Relaxed structures from a DFT study of a Si dangling bond (backed by three Si, a centre of the Pb family) near the interface of nitrided SiO2 on Si(110)

They can include metastable forms and reference structures, such as a clean host or a free molecule. Learned potentials proposed many of the starting structures, and made any amorphous part.

A periodic cell (H3N8O68Si155, net moment 1 μB), relaxed in HSE06:
234
Lattice="10.8886 0 0 0 11.5491 0 -0.726 -0.4287 31.4864" pbc="T T T"
Si 1.334 7.776 0.547
Si 2.541 5.649 0.694
Si 7.743 1.77 0.877
Si 7.953 5.513 0.931
Si 2.824 9.529 0.894
Si 6.539 11.333 0.94
Si 6.71 7.506 0.996
Si 1.263 11.348 0.997
Si 2.351 1.896 1.073
Si 1.079 3.869 1.093
Si 7.971 9.459 1.055
Si 6.499 3.698 1.173
Si 10.785 7.621 2.604
Si 9.323 1.782 2.701
Si 3.831 5.716 2.74
Si 9.348 5.727 2.814
Si 3.793 1.78 2.945
Si 10.602 3.758 2.934
Si 5.301 7.542 2.861
Si 3.965 9.478 2.91
Si 9.375 9.505 2.918
Si 5.217 11.432 2.881
Si 10.742 11.426 2.89
Si 5.104 3.744 2.991
Si 7.979 1.811 4.674
Si 2.49 5.677 4.687
Si 7.977 5.689 4.746
Si 1.136 7.592 4.652
Si 1.149 3.733 4.791
Si 6.616 3.749 4.78
Si 6.613 7.583 4.801
Si 2.512 9.494 4.757
Si 7.975 9.502 4.804
Si 1.16 11.428 4.829
Si 6.627 11.443 4.76
Si 2.495 1.801 4.869
Si 9.32 1.816 6.633
Si 3.872 5.661 6.621
Si 10.679 7.59 6.618
Si 3.902 1.815 6.737
Si 5.257 3.747 6.697
Si 10.682 3.739 6.697
Si 9.327 5.664 6.676
Si 5.231 7.585 6.693
Si 3.879 9.51 6.678
Si 9.316 9.507 6.724
Si 5.252 11.431 6.686
Si 10.669 11.431 6.717
Si 1.159 -0.11 8.621
Si 6.601 -0.117 8.621
Si 2.526 1.811 8.644
Si 7.96 1.811 8.569
Si 1.164 3.734 8.601
Si 6.608 3.743 8.61
Si 2.517 5.663 8.554
Si 7.968 5.667 8.605
Si 1.155 7.587 8.555
Si 6.596 7.582 8.611
Si 2.514 9.514 8.593
Si 7.955 9.506 8.639
Si -0.202 -0.114 10.535
Si 9.328 1.808 10.494
Si -0.199 3.734 10.51
Si 5.236 3.741 10.514
Si 3.871 5.663 10.483
Si 9.332 5.664 10.529
Si -0.196 7.59 10.502
Si 5.229 7.588 10.517
Si 3.872 9.511 10.516
Si 5.237 -0.118 10.553
Si 3.884 1.81 10.564
Si 9.327 9.511 10.553
Si 7.954 1.801 12.407
Si 1.161 3.728 12.425
Si 6.608 3.731 12.414
Si 2.514 5.666 12.405
Si 7.955 5.671 12.447
Si 1.155 7.592 12.438
Si 6.599 7.596 12.427
Si 2.523 9.517 12.443
Si 1.16 -0.113 12.454
Si 6.601 -0.116 12.483
Si 2.528 1.8 12.491
Si 7.965 9.512 12.48
Si 9.286 1.782 14.337
Si -0.271 3.721 14.283
Si 5.226 3.716 14.305
Si 3.918 5.663 14.29
Si 5.256 7.61 14.346
Si 3.911 9.543 14.348
Si -0.215 -0.113 14.359
Si 3.884 1.782 14.432
Si 9.31 5.668 14.377
Si -0.21 7.594 14.371
Si 9.328 9.521 14.409
Si 5.293 -0.117 14.46
Si 1.114 3.737 16.137
Si 2.493 5.627 16.133
Si 6.584 3.7 16.194
Si 1.272 7.614 16.201
Si 6.684 7.637 16.221
Si 2.541 9.575 16.242
Si 1.077 -0.127 16.319
Si 2.418 1.815 16.298
Si 7.944 1.795 16.275
Si 7.913 5.648 16.287
Si 8.073 9.522 16.411
Si 6.612 -0.162 16.465
Si 3.922 5.642 17.947
Si 5.211 7.57 17.992
Si 5.219 3.715 18.075
Si -0.168 3.782 18.062
Si 9.434 5.716 18.063
Si 0.006 7.513 18.135
Si 3.737 1.785 18.23
Si 9.318 1.882 18.169
Si 3.785 9.389 18.225
Si -0.264 -0.055 18.299
Si 5.075 -0.095 18.335
Si 9.482 9.389 18.366
O 0.921 3.977 19.296
O 6.315 4.014 19.301
H 8.453 1.949 19.379
O 3.198 5.83 19.413
O 2.747 8.913 19.428
O 5.919 7.475 19.467
O 0.7 0.259 19.592
O 9.066 5.942 19.678
N 0.652 7.1 19.748
O 8.623 9.045 19.734
O 5.609 0.403 19.866
N 3.147 1.417 19.886
Si 1.853 8.078 20.518
Si 1.646 1.058 20.621
Si 10.278 6.35 20.716
Si 4.601 1.292 20.828
Si 1.034 3.924 20.917
Si 5.983 4.042 20.894
Si 3.438 5.689 21.01
Si 5.905 7.141 21.04
O 4.937 2.848 21.101
O 0.892 2.352 21.271
N 5.179 5.553 21.309
Si 8.534 8.472 21.255
O 2.496 4.439 21.431
O 1.106 9.242 21.374
O 7.418 7.331 21.494
N -0.236 4.896 21.587
O 7.313 3.565 21.697
N 2.826 7.173 21.671
O 9.826 7.583 21.676
O 1.986 0.117 21.875
O 5.143 8.299 21.883
O 8.285 9.777 22.15
O 4.66 0.668 22.309
O 8.236 0.919 22.318
Si 1.705 10.223 22.5
Si 7.795 2.434 22.781
Si 3.802 8.132 22.767
O 3.078 9.549 23.028
Si 8.041 11.034 23.11
Si 9.995 4.519 23.15
O 9.164 3.116 23.343
O 8.97 5.668 23.639
Si 5.508 0.762 23.685
O 6.475 2.108 23.727
O 0.672 10.413 23.691
O 6.535 11.053 23.716
O 0.458 4.48 24.053
O 4.221 7.579 24.234
O 9.059 10.858 24.341
O 6.733 6.837 24.523
O 4.421 0.667 24.891
Si 8.143 6.151 24.949
Si -0.343 10.606 24.9
Si 5.313 6.988 25.279
Si 0.906 5.167 25.437
O 0.774 6.8 25.421
O 4.779 5.542 25.698
O 9.03 7.279 25.686
O 0.043 0.379 25.753
O 2.372 4.614 25.845
H 7.865 5.013 25.833
O -0.225 9.284 25.831
Si -0.386 7.707 26.157
Si 4.143 -0.067 26.309
O 4.998 10.137 26.328
O -0.252 4.719 26.477
Si 3.805 4.693 26.628
O 5.535 7.746 26.705
O 2.625 11.039 26.719
O 4.649 3.323 26.852
Si -0.433 0.773 27.246
O 8.973 0.127 27.399
Si 5.623 9.173 27.447
O 4.701 0.845 27.506
O -0.454 2.352 27.505
O 7.146 9.654 27.686
O -0.29 7.46 27.754
Si -0.203 3.903 27.851
Si 4.842 2.319 28.108
O 3.536 5.333 28.095
Si 1.905 10.712 28.15
O 0.625 0.126 28.293
O 1.486 9.174 28.411
Si 8.203 10.65 28.378
O 1.243 4.147 28.504
O 9.58 4.516 28.859
O 4.803 9.197 28.872
O 6.198 2.287 28.988
Si 0.678 7.874 28.974
O 3.638 2.723 29.087
Si 2.293 5.206 29.135
O 9.339 9.726 29.052
O 1.726 6.697 29.267
O 2.963 11.024 29.352
O 7.439 -0.003 29.482
O 8.593 2.384 29.827
Si 7.247 1.524 29.989
Si 3.999 9.979 30.06
Si 9.114 3.847 30.252
H 2.709 0.977 30.523
N -0.111 8.023 30.515
Si 3.426 3.107 30.64
Si 9.67 9.338 30.578
N 2.637 4.649 30.721
O 8.049 4.804 31.002
O 4.981 10.854 30.993
O 3.128 9.037 31.06
N 2.621 1.732 31.195
O -0.514 3.561 31.193
O 4.869 3.347 31.3
O 8.283 8.934 31.273
O -0.561 10.653 31.27

A periodic cell (H3N8O68Si155, charge -1), relaxed in HSE06:
234
Lattice="10.8886 0 0 0 11.5491 0 -0.726 -0.4287 31.4864" pbc="T T T"
Si 6.484 7.511 0.648
Si 1.333 7.773 0.571
Si 2.556 5.655 0.716
Si 7.718 1.768 0.901
Si 7.898 5.625 0.925
Si 2.814 9.534 0.914
Si 1.249 11.345 1.019
Si 6.564 11.288 0.954
Si 2.339 1.896 1.081
Si 1.082 3.88 1.105
Si 7.908 9.33 1.054
Si 6.519 3.736 1.179
Si 10.772 7.613 2.618
Si 9.324 1.782 2.701
Si 3.87 5.753 2.744
Si 5.396 7.547 2.749
Si 9.327 5.72 2.791
Si 3.799 1.782 2.945
Si 10.594 3.767 2.939
Si 4 9.446 2.904
Si 9.347 9.492 2.892
Si 5.215 11.426 2.875
Si 10.718 11.411 2.899
Si 5.103 3.752 2.986
Si 1.143 7.589 4.649
Si 7.976 1.811 4.67
Si 2.503 5.679 4.676
Si 7.978 5.696 4.738
Si 2.526 9.486 4.74
Si 1.158 3.734 4.782
Si 6.619 3.754 4.774
Si 6.599 7.58 4.76
Si 7.975 9.49 4.797
Si 1.166 11.419 4.818
Si 6.63 11.436 4.752
Si 2.494 1.798 4.864
Si 9.326 1.815 6.624
Si 3.876 5.662 6.615
Si 10.683 7.59 6.613
Si 3.906 1.812 6.73
Si 5.26 3.746 6.689
Si 10.687 3.741 6.688
Si 9.329 5.663 6.666
Si 5.241 7.582 6.67
Si 3.884 9.505 6.668
Si 9.317 9.506 6.715
Si 5.255 11.428 6.678
Si 10.674 11.427 6.708
Si 2.521 5.662 8.548
Si 1.158 7.586 8.549
Si 1.162 -0.112 8.614
Si 6.605 -0.118 8.614
Si 2.53 1.81 8.637
Si 7.966 1.81 8.561
Si 1.167 3.734 8.594
Si 6.612 3.742 8.602
Si 7.972 5.668 8.597
Si 6.597 7.582 8.596
Si 2.519 9.512 8.584
Si 7.96 9.504 8.632
Si -0.197 -0.115 10.53
Si 5.242 -0.119 10.546
Si 9.331 1.807 10.488
Si -0.195 3.733 10.504
Si 5.241 3.74 10.508
Si 3.874 5.663 10.478
Si 9.334 5.663 10.523
Si -0.192 7.589 10.497
Si 5.235 7.587 10.508
Si 3.875 9.51 10.509
Si 9.329 9.51 10.548
Si 3.887 1.809 10.559
Si 7.958 1.801 12.402
Si 1.163 3.727 12.421
Si 6.61 3.73 12.41
Si 2.519 5.665 12.401
Si 7.959 5.67 12.443
Si 1.158 7.592 12.434
Si 6.601 7.595 12.421
Si 2.527 9.516 12.438
Si 1.163 -0.114 12.45
Si 6.603 -0.117 12.479
Si 2.532 1.8 12.486
Si 7.969 9.511 12.476
Si 9.289 1.782 14.334
Si -0.267 3.721 14.281
Si 5.23 3.716 14.303
Si 3.92 5.663 14.288
Si 5.26 7.609 14.343
Si 3.913 9.542 14.346
Si -0.211 -0.114 14.357
Si 3.887 1.782 14.428
Si 9.312 5.668 14.375
Si -0.207 7.594 14.369
Si 9.33 9.52 14.406
Si 5.296 -0.118 14.457
Si 1.116 3.736 16.137
Si 2.496 5.627 16.133
Si 6.587 3.7 16.193
Si 1.273 7.613 16.201
Si 6.685 7.637 16.22
Si 2.544 9.573 16.241
Si 1.08 -0.128 16.317
Si 2.422 1.814 16.296
Si 7.947 1.795 16.273
Si 7.917 5.648 16.288
Si 8.076 9.521 16.41
Si 6.614 -0.162 16.464
Si 3.923 5.642 17.948
Si 5.212 7.57 17.992
Si 5.223 3.716 18.075
Si -0.165 3.783 18.063
Si 9.437 5.716 18.064
Si 0.009 7.513 18.137
Si 3.739 1.785 18.229
Si 9.321 1.881 18.167
Si 3.786 9.39 18.226
Si -0.26 -0.055 18.297
Si 5.078 -0.094 18.334
Si 9.485 9.388 18.365
O 0.919 3.979 19.302
O 6.317 4.014 19.304
H 8.459 1.947 19.38
O 3.2 5.83 19.416
O 2.748 8.915 19.433
O 5.92 7.474 19.468
O 0.701 0.26 19.594
O 9.07 5.94 19.682
O 8.626 9.044 19.735
N 0.654 7.101 19.753
O 5.611 0.404 19.867
N 3.149 1.417 19.887
Si 1.854 8.08 20.523
Si 1.649 1.058 20.622
Si 10.28 6.349 20.721
Si 4.603 1.292 20.829
Si 1.034 3.925 20.923
Si 5.984 4.042 20.896
Si 3.438 5.69 21.013
Si 5.905 7.142 21.042
O 4.937 2.849 21.101
O 0.895 2.352 21.275
N 5.181 5.553 21.311
Si 8.536 8.473 21.256
O 2.497 4.44 21.434
O 1.107 9.242 21.381
O 7.418 7.334 21.495
N -0.234 4.898 21.595
O 7.313 3.564 21.7
N 2.828 7.173 21.674
O 9.826 7.583 21.678
O 1.99 0.115 21.874
O 5.142 8.301 21.881
O 8.287 9.78 22.148
O 4.663 0.669 22.31
O 8.24 0.921 22.32
Si 1.705 10.225 22.508
Si 7.797 2.435 22.786
Si 3.804 8.132 22.772
O 3.079 9.548 23.03
Si 8.045 11.036 23.113
Si 9.997 4.523 23.163
O 9.165 3.118 23.346
O 8.968 5.67 23.645
Si 5.508 0.76 23.691
O 6.476 2.107 23.728
O 0.674 10.424 23.696
O 6.538 11.053 23.713
O 0.458 4.483 24.064
O 4.227 7.58 24.235
O 9.063 10.857 24.341
O 6.733 6.83 24.531
O 4.42 0.662 24.891
Si -0.341 10.609 24.911
Si 8.145 6.15 24.962
Si 5.313 6.989 25.292
O 0.772 6.794 25.436
Si 0.903 5.161 25.458
O 4.769 5.545 25.705
O 9.032 7.278 25.694
O 0.039 0.382 25.762
H 7.868 5.008 25.841
O -0.222 9.279 25.826
O 2.371 4.607 25.851
Si -0.384 7.707 26.176
Si 4.146 -0.068 26.319
O 5.007 10.14 26.327
O -0.26 4.71 26.488
Si 3.802 4.692 26.645
O 5.539 7.753 26.707
O 2.627 11.038 26.72
O 4.654 3.327 26.863
Si -0.433 0.772 27.262
O 8.98 0.112 27.409
O 4.708 0.854 27.501
O -0.463 2.351 27.515
Si 5.621 9.179 27.461
O 7.144 9.661 27.699
O -0.292 7.47 27.768
Si -0.212 3.902 27.874
Si 4.846 2.322 28.124
O 3.531 5.333 28.104
Si 1.915 10.715 28.161
O 0.635 0.131 28.298
O 1.484 9.179 28.412
Si 8.202 10.65 28.404
O 1.242 4.15 28.505
O 9.572 4.518 28.873
O 4.785 9.203 28.866
O 6.203 2.289 28.995
Si 0.679 7.881 28.996
O 3.636 2.721 29.095
O 9.332 9.721 29.077
Si 2.291 5.206 29.153
O 1.724 6.698 29.263
O 2.982 11.038 29.344
O 7.443 0.012 29.492
O 8.587 2.402 29.858
Si 7.245 1.534 30.02
Si 3.996 9.977 30.075
Si 9.1 3.872 30.283
H 2.714 0.965 30.538
N -0.109 8.021 30.53
Si 9.656 9.325 30.608
Si 3.423 3.1 30.654
N 2.629 4.639 30.73
O 8.042 4.832 31.018
O 3.064 9.069 31.042
O 4.983 10.837 31.008
N 2.603 1.729 31.196
O -0.51 3.589 31.203
O 4.866 3.327 31.311
O 8.28 8.906 31.298
O -0.568 10.646 31.284

A periodic cell (H7N16O136Si310, charge +1), relaxed in HSE06:
469
Lattice="10.8886 11.5491 0 -10.8886 11.5491 0 -0.726 -0.4287 31.4864" pbc="T T T"
Si 1.334 7.773 0.541
Si 1.339 19.325 0.533
Si 2.54 5.645 0.682
Si 2.545 17.199 0.688
Si -2.921 5.516 0.941
Si -4.211 7.491 0.934
Si -8.07 9.536 0.89
Si 2.83 9.521 0.888
Si -4.351 11.314 0.933
Si 6.523 11.36 0.938
Si -3.138 13.292 0.863
Si 7.752 13.327 0.869
Si -2.925 16.989 0.918
Si -2.917 9.442 1.046
Si -9.632 11.348 0.993
Si 1.266 11.345 0.989
Si 1.081 3.864 1.091
Si 8.005 9.517 1.058
Si -8.538 13.442 1.067
Si 2.353 13.443 1.071
Si 1.079 15.422 1.086
Si -4.405 15.195 1.169
Si 6.505 15.252 1.173
Si 6.924 7.484 1.318
Si -0.1 7.62 2.606
Si -0.092 19.177 2.6
Si -1.57 1.789 2.704
Si 3.823 5.689 2.736
Si -1.573 13.322 2.698
Si 3.833 17.265 2.737
Si -1.534 5.722 2.82
Si -1.553 17.308 2.843
Si -0.282 3.76 2.935
Si -5.583 7.541 2.854
Si 5.263 7.534 2.932
Si -6.925 9.473 2.904
Si -1.522 9.497 2.912
Si 3.957 9.497 2.915
Si -5.666 11.424 2.878
Si -0.149 11.417 2.881
Si 5.221 11.438 2.891
Si 10.745 11.445 2.89
Si -7.097 13.315 2.94
Si 3.79 13.335 2.945
Si -0.303 15.305 2.917
Si -5.783 15.281 3
Si 5.108 15.294 2.99
Si -1.492 21.054 2.953
Si 2.489 5.674 4.693
Si 1.136 7.59 4.653
Si -2.908 13.351 4.678
Si 7.981 13.368 4.681
Si 2.49 17.223 4.683
Si 1.138 19.14 4.66
Si 1.149 3.728 4.793
Si -2.908 5.688 4.751
Si -4.274 7.581 4.792
Si -8.376 9.493 4.754
Si -2.91 9.499 4.807
Si 2.508 9.492 4.768
Si 7.976 9.515 4.822
Si -9.729 11.424 4.834
Si -4.263 11.436 4.761
Si 1.152 11.427 4.825
Si 6.627 11.454 4.77
Si -4.273 15.285 4.789
Si 1.134 15.291 4.786
Si 6.614 15.302 4.784
Si -2.918 17.229 4.775
Si 6.633 7.588 4.854
Si -8.392 13.349 4.867
Si 2.483 13.351 4.863
Si -1.567 1.818 6.639
Si 3.87 5.657 6.628
Si -0.208 7.588 6.622
Si -1.569 13.36 6.637
Si 3.869 17.211 6.621
Si -0.209 19.139 6.624
Si -0.205 3.741 6.701
Si -1.562 5.663 6.681
Si -5.657 7.584 6.684
Si 5.217 7.589 6.719
Si -7.011 9.508 6.677
Si -1.572 9.504 6.727
Si 3.873 9.518 6.687
Si -5.637 11.429 6.687
Si -0.22 11.426 6.72
Si 5.245 11.438 6.692
Si 10.671 11.435 6.723
Si -6.988 13.36 6.739
Si 3.892 13.372 6.736
Si -5.634 15.294 6.705
Si -0.207 15.283 6.702
Si 5.254 15.298 6.699
Si -1.557 17.21 6.695
Si -1.566 21.059 6.74
Si 1.164 3.734 8.606
Si -2.922 5.667 8.608
Si 2.515 5.662 8.56
Si -4.295 7.581 8.606
Si 1.155 7.587 8.559
Si 6.599 7.583 8.624
Si -8.374 9.513 8.594
Si -2.934 9.503 8.64
Si 2.51 9.515 8.601
Si 7.952 9.51 8.646
Si -9.727 11.439 8.626
Si -4.289 11.43 8.623
Si 1.156 11.441 8.625
Si 6.598 11.438 8.625
Si -8.361 13.36 8.648
Si -2.93 13.357 8.572
Si 2.525 13.36 8.648
Si 7.959 13.363 8.573
Si -4.281 15.289 8.616
Si 1.165 15.284 8.605
Si 6.606 15.294 8.612
Si -2.924 17.214 8.617
Si 2.516 17.212 8.556
Si 1.156 19.137 8.56
Si -1.561 1.81 10.497
Si -0.2 3.735 10.514
Si -1.558 5.664 10.532
Si 3.87 5.662 10.488
Si -5.659 7.587 10.515
Si -0.198 7.59 10.506
Si 5.226 7.587 10.526
Si -7.017 9.51 10.518
Si 3.87 9.512 10.522
Si -11.091 11.436 10.538
Si -0.204 11.435 10.538
Si -1.561 13.358 10.496
Si -5.654 15.288 10.519
Si -0.2 15.282 10.512
Si 5.235 15.29 10.517
Si -1.556 17.213 10.536
Si 3.87 17.212 10.486
Si -0.198 19.14 10.506
Si -1.564 9.51 10.555
Si -5.651 11.429 10.555
Si 5.236 11.432 10.558
Si -7.004 13.358 10.568
Si 3.884 13.36 10.568
Si -1.562 21.062 10.558
Si 1.16 3.727 12.428
Si 2.512 5.665 12.409
Si -4.29 7.595 12.426
Si 1.154 7.592 12.441
Si 6.6 7.596 12.432
Si -8.366 9.517 12.444
Si 2.521 9.517 12.447
Si -2.936 13.35 12.409
Si 7.953 13.351 12.409
Si -4.282 15.279 12.418
Si 1.16 15.277 12.427
Si 6.606 15.28 12.417
Si 2.512 17.215 12.407
Si 1.154 19.142 12.441
Si -2.935 5.67 12.45
Si -2.924 9.511 12.482
Si 7.964 9.513 12.485
Si -9.729 11.436 12.457
Si -4.288 11.433 12.484
Si 1.159 11.436 12.456
Si 6.601 11.434 12.486
Si -8.362 13.349 12.492
Si 2.526 13.349 12.492
Si -2.935 17.219 12.453
Si -1.603 1.782 14.339
Si -0.272 3.72 14.285
Si 3.918 5.664 14.293
Si -5.633 7.61 14.346
Si -6.977 9.543 14.348
Si -1.602 13.331 14.338
Si -5.665 15.265 14.307
Si -0.271 15.269 14.284
Si 5.224 15.265 14.307
Si 3.917 17.213 14.292
Si -1.579 5.667 14.38
Si -0.212 7.594 14.374
Si 5.255 7.611 14.35
Si -1.562 9.52 14.41
Si 3.911 9.544 14.35
Si -11.105 11.435 14.361
Si -0.217 11.435 14.36
Si -7.005 13.331 14.432
Si 3.883 13.331 14.433
Si -1.578 17.216 14.381
Si -0.212 19.143 14.374
Si -1.561 21.07 14.412
Si -5.596 11.432 14.46
Si 5.292 11.433 14.462
Si 1.115 3.735 16.137
Si 2.491 5.628 16.134
Si 1.115 15.284 16.137
Si 2.492 17.177 16.133
Si -4.204 7.636 16.22
Si 1.272 7.615 16.201
Si 6.685 7.636 16.222
Si -8.348 9.575 16.241
Si 2.54 9.575 16.243
Si -4.304 15.247 16.193
Si 6.584 15.248 16.194
Si 1.273 19.164 16.201
Si -2.977 5.647 16.288
Si -9.813 11.421 16.319
Si 1.075 11.421 16.32
Si -2.946 13.344 16.275
Si 7.943 13.344 16.276
Si -8.472 13.363 16.297
Si 2.417 13.362 16.299
Si -2.977 17.196 16.288
Si -2.817 9.523 16.411
Si 8.071 9.524 16.413
Si -4.278 11.387 16.465
Si 6.61 11.388 16.467
Si 3.922 5.642 17.947
Si 3.923 17.191 17.947
Si -5.678 7.57 17.991
Si 5.211 7.57 17.991
Si -0.169 3.781 18.062
Si -1.454 5.715 18.062
Si 0.005 7.513 18.135
Si -5.67 15.264 18.074
Si -0.169 15.33 18.061
Si 5.218 15.263 18.075
Si -1.454 17.264 18.061
Si 0.005 19.063 18.133
Si -1.571 1.881 18.17
Si -7.102 9.39 18.224
Si 3.786 9.39 18.226
Si -7.152 13.334 18.228
Si 3.735 13.333 18.231
Si -1.572 13.43 18.169
Si -0.265 -0.055 18.3
Si -5.814 11.454 18.334
Si -0.266 11.494 18.3
Si 5.073 11.454 18.338
Si -1.406 9.389 18.367
Si -1.406 20.939 18.367
O 0.922 3.977 19.295
O 0.922 15.526 19.293
O -4.574 15.563 19.299
O 6.314 15.562 19.3
H -2.437 1.948 19.379
O 3.198 5.829 19.412
O -8.141 8.911 19.425
O 2.747 8.91 19.427
H -2.438 13.498 19.378
O 3.198 17.379 19.412
O -4.971 7.477 19.466
O 5.918 7.476 19.467
O -10.187 11.808 19.591
O 0.7 11.807 19.591
O -1.822 5.941 19.677
N 0.651 7.1 19.747
O -2.266 9.044 19.734
O -1.823 17.492 19.676
N 0.651 18.65 19.745
O -2.266 20.594 19.734
O -5.277 11.954 19.862
O 5.608 11.953 19.868
N -7.741 12.966 19.884
N 3.146 12.965 19.887
Si 1.853 8.077 20.517
Si 1.853 19.627 20.515
Si -9.241 12.607 20.62
Si 1.644 12.607 20.621
Si -0.611 6.349 20.715
Si -0.611 17.9 20.713
Si -6.287 12.841 20.825
Si 4.599 12.842 20.829
Si 1.035 3.924 20.916
Si 1.034 15.474 20.914
Si -4.905 15.591 20.892
Si 5.982 15.591 20.893
Si 3.438 5.688 21.01
Si -4.984 7.142 21.04
Si 5.906 7.14 21.039
Si 3.437 17.238 21.009
O -5.95 14.397 21.101
O 4.936 14.398 21.102
O 0.893 2.352 21.27
N -5.71 5.553 21.308
Si -2.354 8.471 21.255
O 0.889 13.902 21.269
N -5.709 17.101 21.308
Si -2.355 20.02 21.255
O 2.496 4.439 21.431
O 1.107 9.241 21.372
O 2.495 15.988 21.429
O 1.107 20.791 21.37
O -3.471 7.331 21.494
O -3.47 18.877 21.493
N -0.235 4.895 21.585
N -0.236 16.446 21.582
O -3.575 3.565 21.696
N 2.827 7.172 21.67
O -1.062 7.582 21.676
O -3.573 15.114 21.694
N 2.825 18.721 21.669
O -1.062 19.133 21.675
O -5.746 8.299 21.883
O 5.146 8.298 21.883
O -8.9 11.666 21.874
O 1.981 11.667 21.878
O -2.601 9.776 22.151
O 8.282 9.775 22.15
O -6.226 12.214 22.305
O 4.657 12.218 22.311
O -2.651 12.468 22.316
O 8.234 12.467 22.318
Si -9.182 10.223 22.497
Si 1.707 10.222 22.499
Si -3.094 2.434 22.78
Si -7.088 8.131 22.764
Si 3.803 8.132 22.764
Si -3.091 13.984 22.777
O -7.813 9.546 23.03
O 3.081 9.55 23.025
Si -0.894 4.517 23.146
Si -2.846 11.035 23.107
Si 8.038 11.033 23.108
Si -0.892 16.067 23.144
O -1.725 3.115 23.343
O -1.723 14.665 23.341
O -1.915 5.668 23.638
O -1.913 17.218 23.638
O -10.218 10.414 23.686
O 0.677 10.405 23.695
O -4.35 11.053 23.716
O 6.533 11.053 23.718
Si -5.377 12.312 23.679
Si 5.508 12.313 23.684
O -4.412 13.659 23.723
O 6.475 13.659 23.727
O 0.462 16.027 24.045
O 0.459 4.476 24.05
O -6.671 7.574 24.232
O 4.22 7.58 24.233
O -1.827 10.861 24.34
O 9.056 10.856 24.341
O -4.154 6.839 24.52
O -4.152 18.39 24.52
Si -2.745 6.149 24.946
Si -0.342 10.603 24.897
O -6.465 12.219 24.886
O 4.423 12.22 24.895
Si -2.743 17.701 24.945
Si -0.345 22.155 24.893
Si -5.576 6.985 25.273
Si 5.315 6.988 25.272
Si 0.907 5.168 25.429
O 0.775 6.8 25.414
Si 0.91 16.717 25.425
O 0.777 18.349 25.413
O 0.041 0.381 25.748
O -6.103 5.536 25.694
O 4.785 5.54 25.694
O -1.859 7.275 25.688
O -1.856 18.828 25.685
O 2.373 4.616 25.844
H -3.027 5.01 25.829
O -0.228 9.284 25.835
O 0.048 11.924 25.754
O 2.373 16.163 25.842
H -3.023 16.564 25.83
O -0.222 20.835 25.83
Si -0.382 19.258 26.148
Si -0.386 7.705 26.152
O -5.895 10.133 26.319
O 4.988 10.133 26.327
Si -6.744 11.481 26.299
Si 4.143 11.484 26.308
O -0.248 4.722 26.474
O -0.248 16.268 26.468
Si 3.808 4.693 26.62
Si 3.807 16.24 26.621
O -5.359 7.741 26.702
O 5.536 7.742 26.703
O -8.265 11.045 26.712
O 2.625 11.045 26.726
O -6.239 14.87 26.846
O 4.647 14.866 26.849
Si -0.434 0.776 27.238
Si -0.432 12.319 27.242
Si -5.271 9.169 27.438
Si 5.622 9.17 27.439
O -1.916 11.676 27.397
O 8.97 11.682 27.397
O -0.454 2.353 27.504
O -6.182 12.388 27.5
O 4.706 12.388 27.511
O -0.453 13.899 27.505
O -3.747 9.65 27.682
O 7.142 9.657 27.681
O -0.282 19.008 27.746
Si -0.202 3.905 27.846
O -0.283 7.454 27.75
Si -0.199 15.451 27.838
O 3.542 5.33 28.091
Si -8.984 10.718 28.14
Si -6.047 13.863 28.097
Si 4.844 13.865 28.104
O 3.539 16.878 28.091
Si 1.902 10.713 28.15
O -10.269 11.673 28.289
O 0.621 11.673 28.298
O -9.396 9.178 28.41
O 1.492 9.172 28.413
Si -2.686 10.643 28.367
Si 8.2 10.652 28.369
O 1.243 4.147 28.505
O 1.242 15.697 28.504
O -1.308 16.064 28.847
O -1.306 4.517 28.858
O -6.094 9.198 28.864
O 4.81 9.192 28.875
Si 0.683 7.869 28.968
O -1.549 9.72 29.044
O -4.693 13.835 28.985
O 6.203 13.839 28.985
Si 0.686 19.423 28.963
O -1.558 21.271 29.047
Si 2.297 5.206 29.125
O -7.25 14.268 29.079
O 3.643 14.269 29.088
Si 2.296 16.755 29.128
O 1.736 6.698 29.27
O -7.927 11.037 29.343
O 1.733 18.248 29.269
O 2.957 11.019 29.361
O -3.448 11.539 29.476
O 7.442 11.544 29.483
O -2.288 2.383 29.829
O -2.299 13.931 29.825
Si -6.897 9.985 30.047
Si -3.643 13.065 29.975
Si 7.253 13.075 29.979
Si 4.002 9.978 30.054
Si -1.768 3.848 30.249
Si -1.762 15.388 30.234
N -0.107 8.018 30.511
H -8.186 12.523 30.511
H 2.698 12.537 30.516
N -0.11 19.57 30.506
Si -1.215 9.333 30.568
Si -7.467 14.65 30.628
Si 3.432 14.659 30.637
Si -1.214 20.885 30.565
N 2.645 4.649 30.715
N 2.638 16.198 30.717
O -2.831 4.801 31.007
O -5.91 10.847 30.987
O 4.987 10.853 30.988
O -2.822 16.356 30.999
O 3.162 9.022 31.073
O -7.778 9.054 31.05
O -0.507 3.563 31.191
H -5.805 7.108 31.211
N -8.271 13.277 31.187
N 2.627 13.285 31.198
O -0.508 15.106 31.182
O -2.601 8.931 31.267
O -0.553 10.647 31.262
O -6.024 14.889 31.298
O 4.873 14.906 31.302
O -2.603 20.472 31.272
O -0.574 22.199 31.272
